Relaxed structures: F-43m ZnS(100) on Fm-3m MgSe(100)

2 cells of ZnS(100) on 2 of MgSe(100), with [001] along [001]; the film is strained by +1.5% and +1.5% in the plane and −1.8% along its normal. The learned potential PET-MAD placed the film on the substrate, for up to three pairs of terminations. DFT then relaxed up to 6 Å on each side of the interface, with the rest of the substrate held and the rest of the film rigid, and the same atoms of each slab alone.

The interface (14 Mg, 14 S, 14 Se and 14 Zn atoms), relaxed in r2SCAN+rVV10:
56
Lattice="3.8544 3.8544 0 -3.8544 3.8544 0 0 0 50.4" pbc="T T F"
Se -1.921 5.774 7.663
Se 1.934 5.774 7.663
Mg -3.849 3.851 7.877
Mg 0.005 3.851 7.877
Mg -1.926 1.928 10.4
Mg 1.928 1.928 10.4
Se -0.002 3.852 10.507
Se -0.002 7.706 10.507
Mg 0 0 13.195
Se -1.927 1.927 13.195
Se 1.927 1.927 13.195
Mg 0 3.854 13.195
Se 0 0 15.92
Mg -1.927 1.927 15.92
Mg 1.927 1.927 15.92
Se 0 3.854 15.92
Mg 0 0 18.646
Se -1.927 1.927 18.646
Se 1.927 1.927 18.646
Mg 0 3.854 18.646
Mg 1.929 1.995 21.363
Se -3.805 3.855 21.367
Se -0.045 3.856 21.369
Mg 1.929 5.722 21.364
Se 1.929 2.032 24.074
Mg -3.645 3.859 24.06
Mg -0.208 3.859 24.065
Se 1.929 5.682 24.074
Zn 1.932 3.857 25.977
S -3.692 3.858 26.698
S -0.152 3.859 26.7
Zn 0.009 1.93 28.005
Zn 0.01 5.786 28.005
S 1.937 1.942 29.329
S 1.936 5.772 29.328
Zn -1.918 3.856 30.636
Zn 1.938 3.856 30.651
S -3.844 3.854 31.961
S 0.01 3.854 31.961
Zn 0.01 1.926 33.279
Zn 0.01 5.781 33.279
S -1.917 1.926 34.598
S -1.917 5.781 34.598
Zn -1.917 3.854 35.916
Zn 1.937 3.854 35.916
S -3.844 3.854 37.234
S 0.01 3.854 37.234
Zn 0.012 1.926 38.531
Zn 0.012 5.781 38.552
S -1.901 1.926 39.867
S 1.925 1.926 39.867
Zn -1.915 3.853 41.196
Zn 1.938 3.852 41.197
S 0.011 4.047 42.562
S 0.012 7.524 42.557
Zn 0.008 1.931 42.736

The strained slab of F-43m ZnS(100) alone (14 S and 14 Zn atoms), relaxed in r2SCAN+rVV10:
28
Lattice="3.8544 3.8544 0 -3.8544 3.8544 0 0 0 30.24" pbc="T T F"
Zn 1.932 3.856 6.978
S -3.661 3.857 7.156
S -0.182 3.857 7.161
Zn 0.008 1.928 8.52
Zn 0.007 5.785 8.52
S 1.935 1.943 9.856
S 1.934 5.768 9.854
Zn -1.917 3.854 11.16
Zn 1.938 3.856 11.182
S -3.844 3.854 12.487
S 0.01 3.854 12.487
Zn 0.01 1.926 13.805
Zn 0.01 5.781 13.805
S -1.917 1.926 15.124
S -1.917 5.781 15.124
Zn -1.917 3.854 16.442
Zn 1.937 3.854 16.442
S -3.844 3.854 17.76
S 0.01 3.854 17.76
Zn 0.012 1.926 19.057
Zn 0.012 5.781 19.078
S -1.901 1.926 20.393
S 1.925 1.926 20.393
Zn -1.915 3.853 21.722
Zn 1.938 3.852 21.723
S 0.011 4.047 23.088
S 0.012 7.524 23.083
Zn 0.008 1.931 23.262

The interface (14 Mg, 14 S, 14 Se and 14 Zn atoms), relaxed in r2SCAN+rVV10:
56
Lattice="3.8544 3.8544 0 -3.8544 3.8544 0 0 0 51.2" pbc="T T F"
Se -1.921 5.774 6.653
Se 1.934 5.774 6.653
Mg -3.849 3.851 6.867
Mg 0.005 3.851 6.867
Mg -1.926 1.928 9.39
Mg 1.928 1.928 9.39
Se -0.002 3.852 9.497
Se -0.002 7.706 9.497
Mg 0 0 12.185
Se -1.927 1.927 12.185
Se 1.927 1.927 12.185
Mg 0 3.854 12.185
Se 0 0 14.91
Mg -1.927 1.927 14.91
Mg 1.927 1.927 14.91
Se 0 3.854 14.91
Mg 0 0 17.636
Se -1.927 1.927 17.636
Se 1.927 1.927 17.636
Mg 0 3.854 17.636
Se -0.001 0.004 20.326
Mg -1.925 1.936 20.425
Se 0.007 3.858 20.365
Mg -1.925 5.781 20.425
Mg -0.004 0.006 22.914
Mg -0.009 3.861 23.069
Se -1.92 1.944 23.172
Se -1.921 5.777 23.173
S 0.512 3.861 25.747
Zn -0.029 2.358 27.228
Zn -0.029 5.364 27.228
S -1.901 1.963 28.49
S -1.901 5.761 28.49
Zn 2.023 3.862 29.791
Zn -1.873 3.862 29.851
S -3.797 3.862 31.145
S 0.085 3.862 31.128
Zn 0.067 1.935 32.453
Zn 0.067 5.789 32.453
S -1.86 1.935 33.771
S -1.86 5.789 33.771
Zn -1.86 3.862 35.089
Zn 1.994 3.862 35.089
S -3.787 3.862 36.408
S 0.067 3.862 36.408
Zn 0.067 1.935 37.726
Zn 0.067 5.789 37.726
S -1.86 5.791 39.031
S -1.862 1.935 39.054
Zn 1.994 3.835 40.361
Zn -1.861 3.889 40.356
S -3.785 3.864 41.689
S 0.064 3.865 41.688
Zn -0.407 1.94 42.911
Zn 0.535 5.792 42.915
S -1.859 1.93 44.517

The strained slab of F-43m ZnS(100) alone (14 S and 14 Zn atoms), relaxed in r2SCAN+rVV10:
28
Lattice="3.8544 3.8544 0 -3.8544 3.8544 0 0 0 32" pbc="T T F"
S 0.073 3.864 6.554
Zn 0.076 2.412 8.164
Zn 0.076 5.317 8.164
S -1.852 1.937 9.4
S -1.852 5.792 9.4
Zn -1.877 3.865 10.731
Zn 2.03 3.865 10.731
S 0.077 3.863 12.036
S -3.777 3.864 12.059
Zn 0.079 1.936 13.363
Zn 0.079 5.79 13.363
S -1.848 1.936 14.681
S -1.848 5.79 14.681
Zn -1.848 3.863 16
Zn 2.006 3.863 16
S -3.775 3.863 17.318
S 0.079 3.863 17.318
Zn 0.079 1.936 18.636
Zn 0.079 5.79 18.636
S -1.848 5.792 19.941
S -1.85 1.936 19.964
Zn 2.007 3.836 21.271
Zn -1.849 3.89 21.266
S -3.773 3.865 22.599
S 0.077 3.866 22.599
Zn -0.394 1.94 23.821
Zn 0.547 5.793 23.826
S -1.847 1.931 25.427
